Relaxed structures from a DFT study of Cl substituting for Al at the Σ9 (221)[1-10] symmetric tilt grain boundary in CsCl-type NiAl

They can include metastable forms and reference structures, such as a clean host or a free molecule. Learned potentials proposed many of the starting structures, and made any amorphous part.

A slab (83 Al, 1 Cl and 84 Ni atoms), relaxed in r2SCAN with the first 21 atoms held:
168
Lattice="6.075 6.075 0 -6.075 6.075 0 0 0 39.63" pbc="T T F"
Ni -2.024 4.349 16.581
Ni 2.026 4.349 16.581
Ni 0.001 10.424 16.581
Ni -4.049 5.957 16.733
Ni 0.001 5.957 16.733
Ni 4.051 5.957 16.733
Al -2.024 2.251 17.849
Al 2.026 2.251 17.849
Al 0.001 8.326 17.849
Al 0.001 0.313 17.891
Al -2.024 6.388 17.891
Al 2.026 6.388 17.891
Al -4.049 4.27 18.435
Al 0.001 4.27 18.435
Al 4.051 4.27 18.435
Ni 0.001 2.087 19.417
Ni -2.024 8.162 19.417
Ni 2.026 8.162 19.417
Ni -4.049 6.499 19.472
Ni 0.001 6.499 19.472
Ni 4.051 6.499 19.472
Cl -0.676 7.081 4.899
Al 0.037 0.618 6.524
Al -2.162 6.598 6.461
Ni -0.041 8.068 6.985
Ni -1.976 2.01 7.077
Ni -4.058 8.016 7.072
Al 0.002 3.314 7.245
Al -2.053 9.37 7.303
Al 2.009 9.362 7.287
Ni -2.027 4.592 7.876
Ni -0.034 10.674 7.851
Ni 2.01 4.505 7.951
Al 0.031 5.942 8.223
Al 4 5.943 8.173
Al -4.077 5.915 8.252
Ni 2.03 7.276 8.699
Ni -2.014 7.268 8.777
Ni -0.016 1.227 8.858
Al -2.037 2.578 9.309
Al 2.025 2.561 9.327
Al 0.007 8.646 9.251
Ni -0.008 3.924 9.73
Ni -2.022 10.019 9.728
Ni 2.029 10.015 9.728
Al -2.019 5.273 10.225
Al 2.024 5.291 10.216
Al -0.004 11.345 10.214
Ni -4.036 6.602 10.684
Ni 0 6.618 10.663
Ni 4.06 6.613 10.658
Al 2.026 7.961 11.13
Al 0.002 1.897 11.196
Al -2.021 7.973 11.164
Ni 0.006 9.32 11.623
Ni -2.026 3.248 11.667
Ni 2.028 3.26 11.659
Al -4.05 4.583 12.114
Al 0 4.593 12.111
Al 4.053 4.59 12.111
Ni -2.026 5.955 12.636
Ni 2.025 5.959 12.622
Ni -0.001 12.02 12.635
Al 0.001 7.305 13.04
Al 4.051 7.294 13.046
Al -4.051 7.301 13.054
Ni -0.004 2.54 13.572
Ni -2.029 8.613 13.566
Ni 2.027 8.605 13.556
Al -2.027 3.952 14.045
Al 2.022 3.956 14.043
Al 0 10.019 14.032
Ni -4.055 5.307 14.415
Ni -0.007 5.32 14.415
Ni 4.049 5.307 14.419
Al 0 0.488 15.149
Al -2.031 6.566 15.149
Al 2.025 6.565 15.146
Ni -4.056 8.035 15.363
Ni -0.003 8.028 15.354
Ni 4.049 8.03 15.358
Al 0 3.277 15.902
Al -2.024 9.347 15.902
Al 2.024 9.346 15.898
Al -2.024 5.57 20.412
Al 2.026 5.57 20.412
Al 0.001 11.645 20.412
Al -2.025 2.72 20.875
Al 2.025 2.72 20.875
Ni -4.051 4.188 20.866
Ni -0.001 4.188 20.866
Ni 4.05 4.188 20.867
Al 0 8.794 20.874
Ni -0.001 1.575 21.796
Ni -2.026 7.65 21.796
Ni 2.024 7.65 21.796
Al -4.05 6.247 22.136
Al 0 6.247 22.136
Al 4.05 6.247 22.136
Ni -2.026 4.797 22.661
Ni 2.025 4.796 22.662
Ni 0 10.871 22.662
Al -0.001 3.509 23.167
Al -2.026 9.584 23.168
Al 2.025 9.584 23.167
Ni -2.026 2.15 23.574
Ni 2.024 2.151 23.574
Ni -0.001 8.226 23.572
Al -0.001 0.789 24.09
Al -2.026 6.864 24.09
Al 2.024 6.864 24.09
Ni -4.052 5.53 24.538
Ni -0.002 5.529 24.539
Ni 4.048 5.529 24.538
Al -2.027 4.176 25.044
Al 2.023 4.176 25.044
Al -0.002 10.251 25.044
Ni -0.002 2.822 25.522
Ni -2.027 8.897 25.523
Ni 2.023 8.897 25.522
Al -4.052 7.558 25.977
Al -0.002 7.558 25.977
Al 4.048 7.558 25.977
Ni -0.002 0.125 26.499
Ni -2.027 6.2 26.499
Ni 2.023 6.2 26.499
Al -4.053 4.855 26.919
Al -0.003 4.855 26.919
Al 4.047 4.855 26.919
Ni -2.028 3.547 27.432
Ni 2.022 3.547 27.432
Ni -0.003 9.622 27.432
Al -0.004 2.121 27.889
Al -2.029 8.196 27.889
Al 2.021 8.196 27.889
Ni -4.053 6.827 28.304
Ni -0.003 6.827 28.304
Ni 4.047 6.827 28.304
Al -2.028 5.577 29.068
Al 2.022 5.577 29.068
Al -0.003 11.652 29.068
Ni -4.052 4.116 29.227
Ni -0.002 4.116 29.227
Ni 4.048 4.116 29.227
Al -2.028 2.796 29.747
Al 2.022 2.796 29.747
Al -0.003 8.871 29.747
Ni -0.003 1.708 30.372
Ni -2.028 7.783 30.372
Ni 2.022 7.783 30.372
Ni -4.052 6.185 30.623
Ni -0.002 6.185 30.623
Ni 4.048 6.185 30.623
Al -0.003 3.772 31.683
Al -2.028 9.846 31.683
Al 2.022 9.847 31.683
Al -2.027 5.976 31.944
Al 2.023 5.976 31.944
Al -0.002 12.051 31.944
Al -4.053 7.881 32.301
Al -0.003 7.881 32.301
Al 4.047 7.881 32.302
Ni -2.028 4 33.119
Ni 2.022 4 33.119
Ni -4.052 5.573 33.133
Ni -0.002 5.573 33.133
Ni 4.048 5.573 33.133
Ni -0.003 10.074 33.119

A slab (83 Al, 1 Cl and 84 Ni atoms), relaxed in r2SCAN with the first 21 atoms held:
168
Lattice="6.075 6.075 0 -6.075 6.075 0 0 0 39.63" pbc="T T F"
Ni -2.024 4.349 16.581
Ni 2.026 4.349 16.581
Ni 0.001 10.424 16.581
Ni -4.049 5.957 16.733
Ni 0.001 5.957 16.733
Ni 4.051 5.957 16.733
Al -2.024 2.251 17.849
Al 2.026 2.251 17.849
Al 0.001 8.326 17.849
Al 0.001 0.313 17.891
Al -2.024 6.388 17.891
Al 2.026 6.388 17.891
Al -4.049 4.27 18.435
Al 0.001 4.27 18.435
Al 4.051 4.27 18.435
Ni 0.001 2.087 19.417
Ni -2.024 8.162 19.417
Ni 2.026 8.162 19.417
Ni -4.049 6.499 19.472
Ni 0.001 6.499 19.472
Ni 4.051 6.499 19.472
Cl 2.819 8.518 5.242
Al 0.105 0.557 6.495
Al -2.063 6.671 6.547
Ni -1.862 1.949 6.961
Ni -4.041 8.018 7.049
Ni -0.091 8.08 7.086
Al -2.05 9.382 7.247
Al 2.033 9.357 7.223
Al 0.046 3.318 7.286
Ni 0.001 10.644 7.84
Ni -1.983 4.617 7.925
Ni 2.037 4.517 7.956
Al -4.04 5.918 8.237
Al 4.012 5.937 8.182
Al 0.056 5.953 8.183
Ni 2.022 7.3 8.734
Ni -0.041 1.219 8.8
Ni -2.027 7.303 8.883
Al -2.031 2.568 9.25
Al 2.014 2.561 9.315
Al 0.003 8.648 9.307
Ni -0.006 3.948 9.741
Ni -2.019 10.005 9.719
Ni 2.035 9.998 9.687
Al -2.027 5.277 10.241
Al 2.023 5.295 10.218
Al -0.005 11.343 10.199
Ni -4.068 6.596 10.68
Ni -0.014 6.613 10.681
Ni 4.049 6.613 10.654
Al 2.026 7.965 11.136
Al -0.004 1.896 11.169
Al -2.034 7.979 11.201
Ni -2.022 3.241 11.633
Ni 2.018 3.263 11.655
Ni 0.003 9.327 11.656
Al -4.046 4.58 12.101
Al -0.002 4.59 12.121
Al 4.05 4.593 12.106
Ni -2.019 5.952 12.645
Ni 2.024 5.961 12.623
Ni 0.007 12.021 12.618
Al 4.053 7.299 13.038
Al -4.051 7.301 13.051
Al 0.002 7.302 13.053
Ni 0.002 2.535 13.566
Ni -2.027 8.617 13.573
Ni 2.026 8.609 13.552
Al -2.023 3.945 14.036
Al 2.026 3.957 14.043
Al 0.003 10.027 14.041
Ni -4.043 5.309 14.409
Ni -0.001 5.311 14.423
Ni 4.056 5.318 14.41
Al 0.006 0.488 15.146
Al 2.027 6.566 15.146
Al -2.026 6.565 15.151
Ni -4.05 8.035 15.361
Ni 0 8.033 15.36
Ni 4.05 8.027 15.353
Al 0 3.271 15.901
Al 2.027 9.349 15.895
Al -2.024 9.354 15.902
Al -2.024 5.571 20.412
Al 2.025 5.571 20.412
Al 0.001 11.646 20.412
Al -2.025 2.72 20.874
Al 2.025 2.72 20.874
Ni -4.051 4.189 20.867
Ni -0.001 4.188 20.867
Ni 4.049 4.189 20.867
Al 0 8.795 20.874
Ni -0.001 1.576 21.796
Ni -2.026 7.651 21.797
Ni 2.023 7.651 21.796
Al -4.05 6.248 22.136
Al 0 6.248 22.136
Al 4.05 6.248 22.136
Ni -2.026 4.799 22.662
Ni 2.025 4.797 22.662
Ni 0 10.873 22.662
Al -0.001 3.51 23.168
Al -2.025 9.585 23.168
Al 2.024 9.585 23.168
Ni -2.026 2.152 23.573
Ni 2.024 2.152 23.573
Ni -0.001 8.227 23.574
Al -0.001 0.79 24.09
Al -2.026 6.865 24.091
Al 2.024 6.865 24.09
Ni -4.052 5.531 24.538
Ni -0.002 5.531 24.539
Ni 4.048 5.531 24.538
Al -2.027 4.177 25.045
Al 2.023 4.177 25.045
Al -0.002 10.252 25.044
Ni -0.002 2.823 25.523
Ni -2.027 8.898 25.522
Ni 2.023 8.898 25.523
Al -4.052 7.559 25.977
Al -0.002 7.559 25.977
Al 4.047 7.559 25.977
Ni -0.002 0.126 26.499
Ni -2.027 6.201 26.5
Ni 2.023 6.201 26.499
Al -4.053 4.856 26.919
Al -0.003 4.856 26.919
Al 4.047 4.856 26.919
Ni -2.028 3.549 27.432
Ni 2.022 3.549 27.432
Ni -0.003 9.624 27.432
Al -0.004 2.122 27.89
Al -2.029 8.197 27.89
Al 2.021 8.197 27.89
Ni -4.054 6.828 28.305
Ni -0.004 6.828 28.305
Ni 4.046 6.828 28.304
Al -2.028 5.578 29.068
Al 2.022 5.578 29.068
Al -0.003 11.653 29.068
Ni -4.052 4.117 29.227
Ni -0.002 4.117 29.228
Ni 4.048 4.117 29.227
Al -2.028 2.798 29.747
Al 2.022 2.798 29.747
Al -0.003 8.873 29.747
Ni -0.003 1.71 30.373
Ni -2.028 7.785 30.372
Ni 2.022 7.785 30.372
Ni -4.052 6.186 30.623
Ni -0.002 6.186 30.623
Ni 4.048 6.186 30.623
Al -0.003 3.773 31.684
Al -2.028 9.848 31.684
Al 2.022 9.848 31.684
Al -2.027 5.978 31.944
Al 2.023 5.978 31.944
Al -0.002 12.053 31.944
Al -4.053 7.882 32.302
Al -0.003 7.882 32.302
Al 4.047 7.882 32.302
Ni -2.028 4.001 33.12
Ni 2.022 4.001 33.119
Ni -4.052 5.575 33.133
Ni -0.002 5.575 33.133
Ni 4.048 5.575 33.133
Ni -0.003 10.076 33.119

A slab (83 Al, 1 Cl and 84 Ni atoms), relaxed in r2SCAN with the first 21 atoms held:
168
Lattice="6.075 6.075 0 -6.075 6.075 0 0 0 39.63" pbc="T T F"
Ni -2.024 4.349 16.581
Ni 2.026 4.349 16.581
Ni 0.001 10.424 16.581
Ni -4.049 5.957 16.733
Ni 0.001 5.957 16.733
Ni 4.051 5.957 16.733
Al -2.024 2.251 17.849
Al 2.026 2.251 17.849
Al 0.001 8.326 17.849
Al 0.001 0.313 17.891
Al -2.024 6.388 17.891
Al 2.026 6.388 17.891
Al -4.049 4.27 18.435
Al 0.001 4.27 18.435
Al 4.051 4.27 18.435
Ni 0.001 2.087 19.417
Ni -2.024 8.162 19.417
Ni 2.026 8.162 19.417
Ni -4.049 6.499 19.472
Ni 0.001 6.499 19.472
Ni 4.051 6.499 19.472
Cl 0.785 7.123 4.811
Al 2.176 6.585 6.449
Al 0.004 0.608 6.496
Al -2.14 6.64 6.513
Ni -0.045 7.995 6.94
Ni -4.062 8.021 7.018
Ni 4.066 8.018 7.045
Al 0.007 3.316 7.236
Al -2.024 9.384 7.238
Al 2.039 9.386 7.293
Ni -2.013 4.586 7.859
Ni 2.039 4.578 7.864
Ni 0.011 10.66 7.86
Al 0.009 5.929 8.231
Al 4.083 5.926 8.236
Al -4.068 5.942 8.254
Ni 2.022 7.285 8.745
Ni 0 1.246 8.842
Ni -1.996 7.301 8.806
Al 0.008 8.648 9.242
Al -2.031 2.586 9.302
Al 2.036 2.574 9.288
Ni 0.005 3.935 9.706
Ni -2.022 10.012 9.698
Ni 2.024 10.024 9.714
Al -2.024 5.282 10.215
Al 2.025 5.281 10.21
Al -0.001 11.354 10.218
Ni -4.055 6.626 10.689
Ni 0.002 6.622 10.664
Ni 4.043 6.622 10.667
Al -0.004 1.905 11.185
Al -2.024 7.979 11.167
Al 2.021 7.976 11.151
Ni 2.024 3.255 11.648
Ni -0.004 9.325 11.631
Ni -2.032 3.259 11.655
Al -4.056 4.591 12.108
Al -0.002 4.595 12.104
Al 4.049 4.591 12.101
Ni -2.032 5.956 12.628
Ni 2.022 5.956 12.618
Ni -0.006 12.027 12.639
Al -0.001 7.306 13.041
Al 4.046 7.306 13.045
Al -4.053 7.307 13.053
Ni -0.002 2.541 13.57
Ni -2.025 8.613 13.566
Ni 2.024 8.612 13.565
Al -2.026 3.955 14.041
Al 2.024 3.955 14.037
Al -0.001 10.024 14.033
Ni -4.053 5.313 14.413
Ni -0.002 5.321 14.41
Ni 4.05 5.317 14.408
Al -2.027 6.567 15.148
Al 2.026 6.566 15.145
Al 0 0.491 15.151
Ni -4.052 8.036 15.36
Ni 0 8.032 15.355
Ni 4.05 8.033 15.359
Al 0.001 3.281 15.898
Al -2.024 9.354 15.897
Al 2.025 9.351 15.898
Al -2.024 5.571 20.413
Al 2.026 5.571 20.413
Al 0.001 11.652 20.413
Al -2.024 2.721 20.875
Al 2.024 2.721 20.875
Ni -4.051 4.19 20.866
Ni -0.001 4.189 20.87
Ni 4.049 4.191 20.866
Al 0 8.797 20.872
Ni -0.001 1.58 21.804
Ni -2.026 7.652 21.796
Ni 2.025 7.652 21.796
Al -4.05 6.251 22.136
Al 0 6.25 22.136
Al 4.051 6.251 22.137
Ni -2.023 4.802 22.665
Ni 2.023 4.804 22.666
Ni 0 10.877 22.66
Al 0 3.513 23.176
Al -2.027 9.59 23.163
Al 2.027 9.59 23.163
Ni -2.025 2.153 23.582
Ni 2.023 2.152 23.583
Ni -0.001 8.234 23.567
Al 0 0.789 24.098
Al -2.025 6.869 24.09
Al 2.024 6.869 24.091
Ni -4.048 5.532 24.537
Ni -0.001 5.539 24.54
Ni 4.046 5.532 24.538
Al -2.02 4.179 25.049
Al 2.018 4.179 25.05
Al -0.001 10.258 25.045
Ni -0.001 2.818 25.536
Ni -2.032 8.907 25.508
Ni 2.03 8.907 25.509
Al -4.053 7.555 25.992
Al -0.001 7.572 25.973
Al 4.049 7.555 25.992
Ni -0.001 0.123 26.514
Ni -2.016 6.207 26.498
Ni 2.013 6.207 26.499
Al -4.041 4.865 26.918
Al -0.002 4.877 26.918
Al 4.037 4.865 26.918
Ni -2.005 3.547 27.439
Ni 2.002 3.547 27.44
Ni -0.002 9.637 27.439
Al -2.031 8.225 27.849
Al 2.026 8.225 27.849
Al -0.002 2.105 27.912
Ni -4.024 6.826 28.35
Ni -0.002 6.888 28.331
Ni 4.019 6.827 28.351
Al -0.002 11.653 29.049
Al -2.006 5.55 29.083
Al 2.003 5.55 29.084
Ni -4.031 4.13 29.22
Ni 0 4.116 29.198
Ni 4.03 4.129 29.22
Al -2.013 2.791 29.784
Al 2.01 2.79 29.785
Al -0.001 8.945 29.792
Ni -2.018 7.735 30.207
Ni 2.016 7.735 30.208
Ni -0.002 1.623 30.418
Ni 0 6.165 30.642
Ni -4.044 6.152 30.687
Ni 4.043 6.151 30.688
Al -0.001 3.837 31.577
Al -2.059 9.683 31.677
Al 2.059 9.685 31.676
Ni -0.001 8.111 31.978
Al 0 11.688 31.959
Al -1.94 6.359 32.108
Al 1.939 6.361 32.109
Al -1.747 1.792 32.37
Al 1.743 1.792 32.37
Ni -1.987 4.074 32.953
Ni 1.985 4.074 32.951
Ni -3.935 5.554 33.041
Ni 3.934 5.554 33.04
Ni 0 5.536 33.124

A slab (84 Al and 84 Ni atoms), relaxed in r2SCAN with the first 21 atoms held:
168
Lattice="6.075 6.075 0 -6.075 6.075 0 0 0 39.63" pbc="T T F"
Ni -2.024 4.349 16.581
Ni 2.026 4.349 16.581
Ni 0.001 10.424 16.581
Ni -4.049 5.957 16.733
Ni 0.001 5.957 16.733
Ni 4.051 5.957 16.733
Al -2.024 2.251 17.849
Al 2.026 2.251 17.849
Al 0.001 8.326 17.849
Al 0.001 0.313 17.891
Al -2.024 6.388 17.891
Al 2.026 6.388 17.891
Al -4.049 4.27 18.435
Al 0.001 4.27 18.435
Al 4.051 4.27 18.435
Ni 0.001 2.087 19.417
Ni -2.024 8.162 19.417
Ni 2.026 8.162 19.417
Ni -4.049 6.499 19.472
Ni 0.001 6.499 19.472
Ni 4.051 6.499 19.472
Al -0.001 5.477 5.933
Al -2.183 6.748 6.403
Al 2.179 6.749 6.402
Al -0.002 0.545 6.482
Ni 0 7.882 6.978
Ni -4.085 7.987 7.012
Ni 4.083 7.987 7.012
Al -0.002 3.199 7.307
Al -2.029 9.351 7.273
Al 2.026 9.351 7.272
Ni -1.937 4.617 7.744
Ni 1.935 4.618 7.744
Ni -0.001 10.625 7.865
Al -4.048 5.901 8.21
Al 4.044 5.901 8.21
Al -0.002 5.988 8.469
Ni -0.002 1.201 8.826
Ni -2.044 7.289 8.805
Ni 2.04 7.29 8.805
Al -2.026 2.594 9.264
Al 2.021 2.595 9.264
Al -0.002 8.635 9.279
Ni -0.002 3.916 9.732
Ni -2.019 10 9.704
Ni 2.017 10 9.703
Al -2.033 5.266 10.203
Al 2.03 5.266 10.203
Al -0.002 11.328 10.216
Ni -4.056 6.612 10.645
Ni 4.053 6.612 10.645
Ni -0.001 6.631 10.77
Al -0.001 1.892 11.174
Al -2.031 7.975 11.166
Al 2.029 7.975 11.166
Ni -2.031 3.248 11.633
Ni 2.028 3.249 11.633
Ni -0.001 9.312 11.682
Al -4.048 4.589 12.1
Al -0.001 4.575 12.119
Al 4.046 4.589 12.099
Ni -2.021 5.953 12.624
Ni 2.017 5.953 12.624
Ni -0.002 12.018 12.621
Al -4.05 7.301 13.035
Al 4.048 7.301 13.036
Al -0.001 7.301 13.089
Ni -0.001 2.528 13.567
Ni -2.028 8.618 13.569
Ni 2.026 8.618 13.568
Al -2.025 3.949 14.034
Al 2.024 3.949 14.034
Al -0.001 10.034 14.047
Ni -4.044 5.322 14.403
Ni -0.002 5.296 14.429
Ni 4.04 5.321 14.403
Al -0.001 0.487 15.147
Al -2.024 6.565 15.148
Al 2.022 6.565 15.148
Ni -4.049 8.029 15.353
Ni -0.001 8.042 15.369
Ni 4.046 8.029 15.353
Al 0 3.265 15.902
Al -2.027 9.358 15.898
Al 2.028 9.358 15.898
Al -2.024 5.567 20.411
Al 2.026 5.567 20.411
Al 0.001 11.647 20.411
Al -2.024 2.718 20.876
Al 2.024 2.718 20.876
Ni -4.05 4.188 20.865
Ni 0 4.186 20.869
Ni 4.049 4.188 20.864
Al 0 8.795 20.873
Ni 0 1.574 21.802
Ni -2.026 7.647 21.794
Ni 2.025 7.647 21.794
Al -4.049 6.246 22.136
Al 0.001 6.246 22.135
Al 4.051 6.246 22.136
Ni -2.022 4.797 22.662
Ni 2.023 4.798 22.663
Ni 0.001 10.872 22.657
Al 0.001 3.507 23.174
Al -2.026 9.585 23.161
Al 2.028 9.585 23.161
Ni -2.024 2.148 23.58
Ni 2.025 2.147 23.581
Ni 0 8.229 23.566
Al 0.001 0.784 24.096
Al -2.024 6.863 24.088
Al 2.026 6.864 24.089
Ni -4.046 5.526 24.535
Ni 0.001 5.533 24.537
Ni 4.047 5.527 24.536
Al -2.019 4.174 25.046
Al 2.02 4.174 25.047
Al 0 10.253 25.043
Ni 0.001 2.812 25.534
Ni -2.03 8.901 25.506
Ni 2.032 8.902 25.507
Al -4.051 7.549 25.989
Al 4.051 7.549 25.989
Al 0 7.565 25.971
Ni 0 0.117 26.512
Ni -2.014 6.201 26.495
Ni 2.015 6.201 26.496
Al -4.039 4.859 26.916
Al 0 4.87 26.915
Al 4.039 4.859 26.916
Ni -2.004 3.54 27.436
Ni 2.005 3.54 27.437
Ni 0 9.63 27.436
Al -2.029 8.218 27.846
Al 2.029 8.219 27.846
Al 0 2.098 27.909
Ni -4.022 6.821 28.348
Ni 4.022 6.821 28.349
Ni 0 6.881 28.328
Al 0 11.646 29.047
Al -2.005 5.543 29.08
Al 2.006 5.543 29.08
Ni -4.029 4.122 29.217
Ni 0.002 4.109 29.195
Ni 4.033 4.122 29.217
Al -2.011 2.785 29.782
Al 2.013 2.784 29.783
Al 0.002 8.937 29.788
Ni -2.016 7.727 30.203
Ni 2.018 7.727 30.204
Ni 0 1.615 30.413
Ni 0.002 6.156 30.639
Ni -4.041 6.144 30.684
Ni 4.044 6.143 30.685
Al 0.001 3.827 31.573
Al -2.054 9.677 31.674
Al 2.058 9.678 31.673
Ni 0.001 8.103 31.974
Al 0.002 11.684 31.954
Al -1.938 6.351 32.104
Al 1.941 6.354 32.106
Al -1.743 1.785 32.367
Al 1.744 1.784 32.368
Ni -1.986 4.067 32.947
Ni 1.989 4.068 32.945
Ni -3.934 5.548 33.038
Ni 3.938 5.548 33.037
Ni 0.002 5.526 33.12
